Relaxed structures from a DFT study of XeF2 adsorbed on amorphous SiO2 with 4.1 Si-CH3 per nm²

They can include metastable forms and reference structures, such as a clean host or a free molecule. Learned potentials proposed many of the starting structures, and made any amorphous part.

A slab (C6F2H24O54Si29Xe), relaxed in r2SCAN+rVV10 with the first 34 atoms held:
116
Lattice="12.0481 0 0 -0.1842 12.0409 0 0 0 32" pbc="T T F"
H 6.495 8.504 5
H 1.397 2.37 5.221
H 5.891 4.253 5.189
H 11.44 11.547 5.236
O 0.269 11.591 5.618
O 0.771 2.226 5.933
O 8.161 3.645 6.092
H 10.633 4.226 6.212
Si 6.606 3.958 6.436
Si 6.571 8.685 6.449
Si 0.771 0.764 6.654
O 7.192 10.182 6.744
H 2.94 4.14 6.884
Si 9.444 3.98 7.027
O 5.941 2.668 7.147
O 7.549 7.546 7.092
O 5.076 8.57 7.086
O 2.237 0.405 7.21
O 6.488 5.182 7.481
O 9.145 0.083 7.704
O 11.695 0.874 7.784
O 9.067 5.368 7.81
O 3.884 10.753 7.875
O 9.703 2.679 7.951
Si 7.654 6.183 7.968
Si 7.948 10.878 8
Si 3.326 0.06 8.346
Si 10.2 1.178 8.301
Si 4.285 9.267 8.312
O 8.806 9.659 8.647
O 2.967 8.441 8.835
O 6.863 11.426 9.101
O 5.329 9.28 9.562
O 2.308 11.819 9.685
Si 3.002 4.307 8.332
O 2.976 5.901 8.482
O 4.464 1.169 8.663
Si 5.358 2.521 8.669
O 4.383 3.762 8.954
O 1.791 3.62 9.172
O 7.328 6.45 9.53
Si 2.844 7.032 9.595
O 6.519 2.62 9.816
O 10.323 1.077 9.9
Si 9.217 9.477 10.204
O 1.413 6.827 10.336
O 10.703 10.019 10.436
O 11.692 3.271 10.553
O 4.137 7.033 10.589
Si 1.262 3.337 10.675
O 9.032 7.968 10.721
Si 7.104 11.454 10.712
O 9.012 3.137 10.829
Si 10.434 2.327 10.927
Si 4.976 8.4 10.916
Si 7.564 2.406 11.037
Si 7.695 7.081 10.968
Si 2.013 0.316 11.126
O 7.916 0.838 11.075
O 8.205 10.356 11.093
O 1.926 1.948 11.229
O 0.332 11.836 11.335
O 6.415 7.955 11.516
F 4.312 3.465 11.693
O 1.604 4.598 11.681
Si 11.465 10.584 11.739
O 5.885 11.218 11.748
Si 1.144 6.168 11.797
O 3.967 9.259 11.847
O 8.05 5.99 12.086
O 0.358 9.345 12.176
O 2.783 11.676 12.254
O 10.754 1.76 12.394
O 11.694 6.24 12.424
O 7.079 2.712 12.568
O 1.947 7.184 12.806
Si 3.38 10.316 12.931
O 10.434 11.171 12.863
H 10.413 4.328 13.141
H 8.948 3.44 13.286
Si 1.17 8.546 13.326
Si 6.001 11.182 13.409
Si 10.357 0.635 13.493
Xe 3.936 3.426 13.649
Si 8.576 5.833 13.632
C 9.505 4.241 13.737
H 7.092 9.052 13.707
H 8.31 10.316 13.711
O 8.796 0.934 13.845
O 6.24 0.662 13.944
Si 7.398 1.783 13.914
O 2.273 9.579 13.865
O 4.56 10.677 13.945
Si 11.321 6.662 13.998
O 9.726 6.957 14.014
C 7.308 10.066 14.047
O 0.055 8.056 14.384
H 6.352 5.339 14.556
H 6.703 7.064 14.608
H 0.408 0.697 14.748
H 9.786 3.965 14.751
H -0.014 4.4 14.789
C 7.133 6.072 14.76
C 11.399 0.815 14.995
H 7.283 10.074 15.139
C -0.06 5.411 15.192
H 11.267 1.796 15.457
C 7.238 2.686 15.51
H 0.954 5.712 15.465
F 3.597 3.409 15.625
H 7.877 3.552 15.639
H 11.147 0.054 15.736
H 6.204 2.99 15.687
H 7.414 5.988 15.811
H 11.403 5.382 16.114
H 7.486 1.962 16.291

A slab (C6F2H24O54Si29Xe), relaxed in r2SCAN+rVV10 with the first 34 atoms held:
116
Lattice="12.0481 0 0 -0.1842 12.0409 0 0 0 32" pbc="T T F"
H 6.495 8.504 5
H 1.397 2.37 5.221
H 5.891 4.253 5.189
H 11.44 11.547 5.236
O 0.269 11.591 5.618
O 0.771 2.226 5.933
O 8.161 3.645 6.092
H 10.633 4.226 6.212
Si 6.606 3.958 6.436
Si 6.571 8.685 6.449
Si 0.771 0.764 6.654
O 7.192 10.182 6.744
H 2.94 4.14 6.884
Si 9.444 3.98 7.027
O 5.941 2.668 7.147
O 7.549 7.546 7.092
O 5.076 8.57 7.086
O 2.237 0.405 7.21
O 6.488 5.182 7.481
O 9.145 0.083 7.704
O 11.695 0.874 7.784
O 9.067 5.368 7.81
O 3.884 10.753 7.875
O 9.703 2.679 7.951
Si 7.654 6.183 7.968
Si 7.948 10.878 8
Si 3.326 0.06 8.346
Si 10.2 1.178 8.301
Si 4.285 9.267 8.312
O 8.806 9.659 8.647
O 2.967 8.441 8.835
O 6.863 11.426 9.101
O 5.329 9.28 9.562
O 2.308 11.819 9.685
Si 2.999 4.307 8.335
O 3 5.901 8.473
O 4.469 1.164 8.66
Si 5.357 2.518 8.665
O 4.365 3.741 8.987
O 1.78 3.634 9.175
O 7.337 6.454 9.529
Si 2.859 7.028 9.592
O 6.518 2.627 9.806
O 10.339 1.087 9.902
Si 9.226 9.489 10.204
O 1.434 6.797 10.337
O 10.704 10.055 10.441
O 11.714 3.266 10.594
O 4.155 7.03 10.58
Si 1.283 3.337 10.689
O 9.05 7.977 10.715
Si 7.107 11.458 10.71
O 9.023 3.141 10.828
Si 10.443 2.327 10.942
Si 4.987 8.398 10.919
Si 7.573 2.411 11.019
Si 7.712 7.09 10.965
Si 2.032 0.312 11.133
O 7.927 0.844 11.054
O 8.205 10.358 11.093
O 1.982 1.952 11.22
O 0.348 11.851 11.372
O 6.433 7.964 11.511
O 1.67 4.582 11.696
O 5.888 11.233 11.748
Si 1.189 6.152 11.811
Si 11.458 10.607 11.759
O 3.982 9.249 11.857
O 8.075 5.999 12.078
O 0.325 9.35 12.201
O 2.826 11.667 12.226
O 10.738 1.765 12.416
O 11.737 6.195 12.44
O 7.037 2.726 12.524
O 1.966 7.206 12.794
Si 3.39 10.312 12.936
O 10.413 11.193 12.87
H 10.383 4.317 13.146
H 8.914 3.44 13.304
Si 1.171 8.549 13.327
Si 5.995 11.203 13.409
Si 10.303 0.647 13.511
Si 8.574 5.847 13.633
C 9.476 4.241 13.748
H 7.093 9.092 13.726
H 8.318 10.349 13.701
O 8.731 0.959 13.817
O 6.183 0.693 13.927
Si 7.34 1.817 13.881
O 2.268 9.592 13.858
F 4.218 4.458 13.958
Si 11.345 6.636 14.002
O 9.755 6.943 14.01
O 4.572 10.663 13.951
C 7.318 10.109 14.051
Xe 3.346 2.699 14.335
H 6.265 5.556 14.428
O 0.081 8.026 14.396
C 7.132 6.139 14.744
H 6.85 7.193 14.704
F 2.473 0.953 14.767
H 9.762 3.971 14.762
H -0.065 4.363 14.825
H 0.275 0.664 14.908
C 11.254 0.812 15.069
H 7.304 10.13 15.143
C -0.049 5.383 15.203
C 7.14 2.774 15.441
H 6.286 3.448 15.368
H 0.987 5.652 15.423
H 11.107 1.798 15.516
H 8.002 3.364 15.738
H 10.919 0.064 15.791
H 7.36 5.899 15.784
H 11.452 5.408 16.149
H 6.93 2.052 16.233

A slab (C6F2H24O54Si29Xe), relaxed in r2SCAN+rVV10 with the first 34 atoms held:
116
Lattice="12.0481 0 0 -0.1842 12.0409 0 0 0 32" pbc="T T F"
H 6.495 8.504 5
H 1.397 2.37 5.221
H 5.891 4.253 5.189
H 11.44 11.547 5.236
O 0.269 11.591 5.618
O 0.771 2.226 5.933
O 8.161 3.645 6.092
H 10.633 4.226 6.212
Si 6.606 3.958 6.436
Si 6.571 8.685 6.449
Si 0.771 0.764 6.654
O 7.192 10.182 6.744
H 2.94 4.14 6.884
Si 9.444 3.98 7.027
O 5.941 2.668 7.147
O 7.549 7.546 7.092
O 5.076 8.57 7.086
O 2.237 0.405 7.21
O 6.488 5.182 7.481
O 9.145 0.083 7.704
O 11.695 0.874 7.784
O 9.067 5.368 7.81
O 3.884 10.753 7.875
O 9.703 2.679 7.951
Si 7.654 6.183 7.968
Si 7.948 10.878 8
Si 3.326 0.06 8.346
Si 10.2 1.178 8.301
Si 4.285 9.267 8.312
O 8.806 9.659 8.647
O 2.967 8.441 8.835
O 6.863 11.426 9.101
O 5.329 9.28 9.562
O 2.308 11.819 9.685
Si 2.985 4.3 8.339
O 2.894 5.885 8.534
O 4.457 1.177 8.658
Si 5.347 2.529 8.66
O 4.375 3.773 8.971
O 1.803 3.556 9.161
O 7.375 6.421 9.538
Si 2.837 7.045 9.628
O 6.504 2.634 9.801
O 10.277 1.039 9.902
Si 9.22 9.544 10.202
O 11.677 3.184 10.43
O 1.423 6.938 10.408
O 10.683 10.121 10.476
O 4.179 7.004 10.559
Si 1.225 3.294 10.652
O 9.104 8.018 10.652
Si 7.075 11.485 10.719
O 9.009 3.163 10.765
Si 10.405 2.32 10.891
Si 7.829 7.069 10.942
Si 5.06 8.342 10.9
Si 7.564 2.446 11.011
Si 1.999 0.285 11.137
O 7.889 0.871 11.097
O 8.157 10.361 11.094
O 1.932 1.928 11.237
O 0.32 11.827 11.418
O 6.499 7.856 11.497
O 1.428 4.609 11.621
O 11.206 6.049 11.669
Si 0.782 6.126 11.667
O 5.835 11.281 11.736
Si 11.349 10.665 11.842
O 4.1 9.17 11.895
O 8.474 6.033 12.005
O 2.75 11.547 12.21
O 10.707 1.859 12.396
O 7.073 2.855 12.503
O 0.038 9.376 12.471
Si 9.948 6.057 12.742
Si 3.373 10.211 12.904
O 10.276 11.326 12.869
O 1.225 7.002 12.971
H 9.641 3.718 13.399
Si 5.914 11.292 13.404
Si 10.261 0.779 13.527
H 6.194 5.417 13.452
Si 0.926 8.515 13.511
O 10.059 7.417 13.645
O 2.284 9.353 13.736
H 8.225 10.446 13.702
H 7.022 9.171 13.82
O 6.165 0.794 13.888
O 8.724 1.152 13.892
Si 7.296 1.952 13.873
C 10.058 4.606 13.864
H 5.564 7.036 13.897
O 4.483 10.734 13.936
H 11.093 4.386 14.139
C 7.231 10.213 14.073
C 6.015 6.116 14.269
H 0.322 0.774 14.766
H 9.494 4.814 14.773
F 7.246 6.436 14.852
O 0.121 8.374 14.907
C 11.317 0.915 15.021
H 5.382 5.668 15.033
Si 10.586 8.002 15.066
H 7.245 10.293 15.163
H 7.601 3.959 15.296
F 9.832 9.373 15.331
C 7.074 3.009 15.356
H 11.209 1.891 15.498
H 6.011 3.221 15.485
H 11.043 0.145 15.745
H 7.415 2.477 16.246
H 10.9 5.991 16.439
C 10.31 6.905 16.508
H 9.255 6.636 16.59
Xe 4.428 8.537 16.852
H 10.602 7.425 17.423

A slab (C6F2H24O54Si29Xe), relaxed in r2SCAN+rVV10 with the first 34 atoms held:
116
Lattice="12.0481 0 0 -0.1842 12.0409 0 0 0 32" pbc="T T F"
H 6.495 8.504 5
H 1.397 2.37 5.221
H 5.891 4.253 5.189
H 11.44 11.547 5.236
O 0.269 11.591 5.618
O 0.771 2.226 5.933
O 8.161 3.645 6.092
H 10.633 4.226 6.212
Si 6.606 3.958 6.436
Si 6.571 8.685 6.449
Si 0.771 0.764 6.654
O 7.192 10.182 6.744
H 2.94 4.14 6.884
Si 9.444 3.98 7.027
O 5.941 2.668 7.147
O 7.549 7.546 7.092
O 5.076 8.57 7.086
O 2.237 0.405 7.21
O 6.488 5.182 7.481
O 9.145 0.083 7.704
O 11.695 0.874 7.784
O 9.067 5.368 7.81
O 3.884 10.753 7.875
O 9.703 2.679 7.951
Si 7.654 6.183 7.968
Si 7.948 10.878 8
Si 3.326 0.06 8.346
Si 10.2 1.178 8.301
Si 4.285 9.267 8.312
O 8.806 9.659 8.647
O 2.967 8.441 8.835
O 6.863 11.426 9.101
O 5.329 9.28 9.562
O 2.308 11.819 9.685
Si 2.988 4.301 8.339
O 2.902 5.886 8.533
O 4.456 1.177 8.659
Si 5.347 2.527 8.659
O 4.376 3.77 8.974
O 1.803 3.561 9.161
O 7.381 6.416 9.541
Si 2.841 7.046 9.628
O 6.508 2.629 9.793
O 10.284 1.042 9.902
Si 9.213 9.542 10.204
O 11.674 3.191 10.426
O 1.424 6.934 10.404
O 10.673 10.126 10.479
Si 1.222 3.299 10.649
O 4.177 7.008 10.563
O 9.103 8.016 10.655
Si 7.075 11.489 10.719
O 9.011 3.166 10.768
Si 10.406 2.322 10.889
Si 7.828 7.066 10.947
Si 5.061 8.345 10.904
Si 7.565 2.444 11.006
Si 1.995 0.285 11.134
O 7.905 0.871 11.085
O 8.146 10.355 11.096
O 1.928 1.931 11.236
O 0.318 11.825 11.418
O 6.501 7.86 11.495
O 1.425 4.609 11.625
Si 0.785 6.13 11.667
O 11.207 6.058 11.667
O 5.837 11.309 11.742
Si 11.342 10.668 11.844
O 4.102 9.192 11.883
O 8.475 6.039 12.022
O 2.751 11.562 12.212
O 10.718 1.86 12.393
O 7.056 2.848 12.488
O 0.027 9.376 12.472
Si 9.955 6.049 12.743
Si 3.378 10.221 12.902
O 10.272 11.331 12.873
O 1.224 7.008 12.968
H 3.918 3.056 13.286
H 9.642 3.705 13.388
Si 5.915 11.312 13.412
Si 10.259 0.788 13.528
Si 0.929 8.522 13.507
O 10.053 7.391 13.678
O 2.283 9.366 13.726
H 8.223 10.451 13.714
C 10.086 4.583 13.846
H 7.004 9.185 13.789
O 6.169 0.809 13.911
O 8.723 1.171 13.884
Si 7.293 1.976 13.876
H 2.238 2.97 13.889
O 4.48 10.753 13.937
H 3.307 1.526 13.98
C 3.259 2.613 14.036
H 11.129 4.35 14.074
C 7.225 10.217 14.071
Xe 4.762 6.283 14.295
H 0.32 0.762 14.767
H 9.568 4.773 14.786
O 0.13 8.381 14.905
C 11.317 0.924 15.02
H 7.533 4.065 15.148
Si 10.609 7.982 15.087
H 7.226 10.275 15.162
F 3.687 3.011 15.301
C 7.09 3.086 15.32
F 9.823 9.331 15.372
H 11.226 1.905 15.489
H 6.024 3.227 15.508
H 11.033 0.166 15.754
H 7.537 2.65 16.215
H 10.987 5.965 16.434
C 10.387 6.87 16.529
H 9.341 6.581 16.653
H 10.703 7.386 17.437

A slab (C6H24O54Si29), relaxed in r2SCAN+rVV10 with the first 34 atoms held:
113
Lattice="12.0481 0 0 -0.1842 12.0409 0 0 0 28" pbc="T T F"
H 6.495 8.504 5
H 1.397 2.37 5.221
H 5.891 4.253 5.189
H 11.44 11.547 5.236
O 0.269 11.591 5.618
O 0.771 2.226 5.933
O 8.161 3.645 6.092
H 10.633 4.226 6.212
Si 6.606 3.958 6.436
Si 6.571 8.685 6.449
Si 0.771 0.764 6.654
O 7.192 10.182 6.744
H 2.94 4.14 6.884
Si 9.444 3.98 7.027
O 5.941 2.668 7.147
O 7.549 7.546 7.092
O 5.076 8.57 7.086
O 2.237 0.405 7.21
O 6.488 5.182 7.481
O 9.145 0.083 7.704
O 11.695 0.874 7.784
O 9.067 5.368 7.81
O 3.884 10.753 7.875
O 9.703 2.679 7.951
Si 7.654 6.183 7.968
Si 7.948 10.878 8
Si 3.326 0.06 8.346
Si 10.2 1.178 8.301
Si 4.285 9.267 8.312
O 8.806 9.659 8.647
O 2.967 8.441 8.835
O 6.863 11.426 9.101
O 5.329 9.28 9.562
O 2.308 11.819 9.685
Si 2.972 4.31 8.346
O 2.843 5.887 8.579
O 4.455 1.182 8.665
Si 5.344 2.539 8.666
O 4.371 3.785 8.964
O 1.799 3.542 9.162
O 7.333 6.438 9.514
Si 2.797 7.062 9.664
O 6.482 2.643 9.84
O 10.27 1.023 9.898
Si 9.206 9.535 10.206
O 11.679 3.156 10.441
O 1.394 6.986 10.47
O 10.673 10.118 10.485
O 4.153 7.018 10.58
O 9.017 3.16 10.743
Si 1.223 3.319 10.66
O 9.078 8.021 10.652
Si 7.084 11.501 10.71
Si 10.397 2.307 10.879
Si 7.842 7.017 10.927
Si 5.081 8.325 10.898
Si 7.576 2.461 11.026
Si 2.007 0.316 11.128
O 7.896 0.882 11.1
O 8.166 10.384 11.106
O 1.953 1.955 11.25
O 0.308 11.884 11.38
O 6.511 7.824 11.502
O 1.38 4.644 11.611
Si 0.673 6.153 11.7
O 5.839 11.32 11.73
O 11.129 6.132 11.781
Si 11.41 10.667 11.797
O 8.515 5.908 11.857
O 4.153 9.202 11.894
O 2.731 11.55 12.212
O 10.678 1.785 12.372
O 0.214 9.418 12.36
O 7.176 2.843 12.559
Si 3.421 10.239 12.888
Si 9.749 5.999 12.994
O 1.23 7.005 13.026
O 10.394 11.224 12.968
H 11.361 4 13.224
O 10.136 7.716 13.426
Si 1.039 8.547 13.433
Si 5.931 11.326 13.386
Si 10.322 0.732 13.533
H 6.998 9.176 13.73
H 8.227 10.445 13.698
C 10.644 4.553 13.825
O 2.38 9.353 13.76
O 6.218 0.806 13.913
O 8.779 1.025 13.937
Si 7.396 1.918 13.904
O 4.505 10.789 13.936
C 7.226 10.198 14.041
H 9.94 3.856 14.284
H 7.759 5.238 14.366
C 8.429 6.096 14.433
H 7.796 6.987 14.35
H 0.423 0.804 14.698
H 11.206 5.004 14.657
Si 10.606 8.452 14.697
O 0.129 8.635 14.839
C 11.429 0.966 14.984
H 7.182 10.249 15.132
H 11.341 1.982 15.373
H 6.395 3.55 15.435
H 8.863 6.081 15.446
C 7.267 2.896 15.453
H 8.145 3.509 15.653
H 11.195 0.272 15.795
H 8.643 8.614 16.111
C 9.639 9.049 16.116
H 9.559 10.136 16.069
H 7.146 2.191 16.279
H 10.172 8.786 17.032
